Relaxed point defects in CuHg2AlS4 (I-4)

Each is one defect in a periodic cell, named by the atoms that it adds and removes. Nearby atoms may have rearranged, and its site needn't be the most stable one. Unless it was free, the lattice is the bulk crystal's, which may come from another functional.

One interstitial Ni atom (Al6Cu6Hg12NiS24, charge +4), loosely relaxed in HSE06:
49
Lattice="2.8246 -8.4737 -5.4687 2.8246 8.4737 -5.4687 8.4737 -2.8246 5.4687" pbc="T T T"
Cu 5.64 0.027 -10.901
Hg 5.94 -2.819 -8.156
Al 8.469 -0.025 -8.18
S 3.98 -1.397 -6.922
S 7.282 1.405 -6.882
S 7.304 -4.369 -6.795
S 9.654 -1.445 -6.841
S 3.979 4.307 -6.829
Cu 2.852 -2.833 -5.486
Cu 8.436 2.847 -5.475
Hg 5.583 -5.717 -5.443
Cu 8.503 -2.93 -5.446
Cu 2.806 2.927 -5.411
Hg 11.087 -0.103 -5.291
Hg 5.819 0.094 -5.32
S 7.033 -7.348 -4.093
S 4.253 -4.019 -4.118
S 7.08 -1.704 -4.11
S 12.712 -1.578 -4.085
S 4.208 1.631 -4.134
S 9.87 1.704 -4.096
S 7.007 4.003 -4.101
S 4.272 7.309 -4.121
S 10.008 -4.081 -3.979
Ni 11.35 -5.633 -2.878
Al 5.631 -2.822 -2.77
Hg 2.828 -0.04 -2.755
Hg 8.476 -0.017 -2.752
Al 5.617 2.795 -2.783
Hg 8.222 -5.67 -2.695
Hg 2.803 -5.561 -2.686
Al 11.311 -2.684 -2.704
S 10.183 -7.033 -1.505
S 4.486 -1.422 -1.406
S 1.196 1.369 -1.389
S 6.769 1.369 -1.416
S 10.157 4.276 -1.411
S 6.793 -4.169 -1.35
S 10.105 -1.353 -1.345
Hg 8.458 2.831 -0.434
Hg 2.861 -2.8 -0.061
Hg 8.519 -2.834 -0.036
Cu 5.647 -0.032 0.037
S 9.884 -4.471 1.335
S 7.079 -1.229 1.347
S 9.788 1.257 1.468
Al 8.501 -5.615 2.703
Hg 5.621 -2.824 2.671
Al 8.47 -0.124 2.726

One interstitial Ni atom (Al6Cu6Hg12NiS24, charge +2), loosely relaxed in HSE06:
49
Lattice="2.8246 -8.4737 -5.4687 2.8246 8.4737 -5.4687 8.4737 -2.8246 5.4687" pbc="T T T"
Hg 5.59 -2.767 -8.226
Hg 5.578 2.821 -8.192
Al 8.259 0.039 -8.133
S 7.326 -4.232 -6.885
S 9.653 -1.269 -6.932
S 3.977 -1.38 -6.83
S 7.185 1.44 -6.798
S 4.015 4.264 -6.809
Hg 5.469 -5.362 -5.725
Cu 8.511 -2.859 -5.509
Cu 2.832 2.807 -5.457
Cu 2.822 -8.411 -5.431
Cu 2.814 -2.813 -5.4
Hg 5.605 -0.024 -5.441
Cu 8.452 2.812 -5.446
S 6.908 3.982 -4.166
S 9.936 -3.979 -4.099
S 7.058 -1.653 -4.127
S 12.65 -1.617 -4.097
S 4.245 1.628 -4.066
S 9.911 1.674 -4.071
S 4.21 7.296 -4.086
S 4.25 -4.005 -4.038
S 7.075 -7.461 -3.917
Hg 8.499 -0.031 -2.803
Hg 8.608 5.079 -2.83
Hg 8.48 -5.583 -2.748
Al 5.67 -2.796 -2.75
Al 11.312 -2.804 -2.72
Hg 2.815 0.017 -2.747
Al 5.624 2.779 -2.722
Al 11.325 2.786 -2.703
S 10.109 -7.036 -1.371
S 6.785 -4.231 -1.393
S 4.488 -1.411 -1.406
S 10.118 -1.425 -1.376
S 6.892 1.447 -1.399
S 1.164 1.455 -1.37
S 10.207 4.154 -1.275
Hg 8.594 -3.004 -0.21
Hg 2.801 -2.714 -0.07
Cu 5.724 0.059 -0.054
Hg 8.492 -8.415 0.029
Hg 8.47 2.782 0.091
S 9.846 -4.455 1.426
S 7.141 -1.188 1.366
S 9.88 1.162 1.411
Ni 5.271 -0.757 2.289
Al 8.477 0.059 2.778

One interstitial Ni atom (Al6Cu6Hg12NiS24, charge +1, atomic moments summing to 1 μB), relaxed in HSE06:
49
Lattice="2.8246 -8.4737 -5.4687 2.8246 8.4737 -5.4687 8.4737 -2.8246 5.4687" pbc="T T T"
Cu 5.636 0.042 -10.899
Hg 5.631 -2.774 -8.201
Al 8.342 0.057 -8.16
Hg 5.586 2.85 -8.226
S 7.303 -4.252 -6.865
S 9.606 -1.302 -6.873
S 4.001 -1.361 -6.84
S 7.204 1.441 -6.836
S 4.008 4.268 -6.813
Hg 5.56 -5.517 -5.596
Cu 8.499 -2.877 -5.482
Cu 2.832 2.796 -5.463
Cu 8.461 2.805 -5.46
Cu 2.826 -2.791 -5.436
Hg 5.645 -0.012 -5.448
S 6.911 3.962 -4.169
S 4.258 -3.993 -4.065
S 9.938 -3.998 -4.089
S 7.047 -1.66 -4.108
S 12.643 -1.61 -4.101
S 4.243 1.611 -4.068
S 9.918 1.66 -4.081
S 4.23 7.31 -4.082
S 6.988 -7.3 -4.043
Hg 8.451 -5.605 -2.773
Hg 8.489 -0.02 -2.794
Hg 8.546 5.156 -2.79
Al 5.654 -2.805 -2.738
Al 11.308 -2.806 -2.727
Hg 2.803 0.003 -2.725
Al 5.609 2.792 -2.727
Al 11.313 2.791 -2.709
S 10.123 -7.036 -1.392
S 6.793 -4.221 -1.384
S 4.482 -1.418 -1.391
S 10.111 -1.434 -1.381
S 1.167 1.447 -1.362
S 6.873 1.464 -1.411
S 10.178 4.152 -1.289
Hg 8.552 -2.956 -0.132
Cu 5.708 0.052 -0.058
Hg 8.481 -8.428 -0.042
Hg 2.804 -2.732 -0.039
Hg 8.461 2.757 0.089
S 9.849 -4.47 1.42
S 7.192 -1.182 1.364
S 9.905 1.176 1.416
Ni 5.287 -0.738 2.303
Al 8.497 0.044 2.766

One interstitial Ni atom (Al6Cu6Hg12NiS24), loosely relaxed in HSE06:
49
Lattice="2.8246 -8.4737 -5.4687 2.8246 8.4737 -5.4687 8.4737 -2.8246 5.4687" pbc="T T T"
Hg 5.647 -2.755 -8.212
Al 8.369 0.077 -8.223
S 7.292 -4.273 -6.897
S 4.014 -1.329 -6.866
S 9.486 -1.28 -6.859
S 7.223 1.464 -6.893
S 4.051 4.256 -6.825
Hg 5.634 -5.619 -5.533
Cu 8.469 -2.909 -5.475
Cu 14.084 -2.808 -5.466
Hg 5.694 0.022 -5.47
Cu 2.842 2.788 -5.498
Cu 8.5 2.777 -5.478
Cu 2.853 -2.739 -5.432
Hg 5.719 5.654 -5.371
S 4.278 -3.983 -4.101
S 9.958 -4.001 -4.11
S 7.046 -1.654 -4.097
S 12.638 -1.6 -4.133
S 4.225 1.585 -4.077
S 9.964 1.602 -4.123
S 6.992 3.888 -4.119
S 4.253 7.319 -4.127
S 7.042 -7.251 -4.021
Hg 2.764 -5.605 -2.793
Hg 8.519 0.002 -2.793
Al 5.612 2.777 -2.761
Hg 8.468 -5.53 -2.726
Al 5.634 -2.793 -2.742
Al 11.3 -2.777 -2.744
Hg 2.763 -0.008 -2.736
Al 11.334 2.735 -2.735
Hg 8.606 5.265 -2.602
S 10.166 -6.973 -1.395
S 6.793 -4.177 -1.372
S 10.077 -1.461 -1.372
S 4.436 -1.431 -1.4
S 6.822 1.415 -1.432
S 1.145 1.46 -1.378
S 10.216 4.015 -1.264
Hg 8.511 -8.477 -0.223
Hg 8.391 -2.807 0.05
Cu 5.564 0.043 -0.038
Hg 8.422 2.678 0.057
S 7.126 -0.988 1.344
S 9.808 -4.458 1.393
S 9.941 1.181 1.411
Ni 5.229 -0.891 2.466
Al 8.503 0.084 2.753
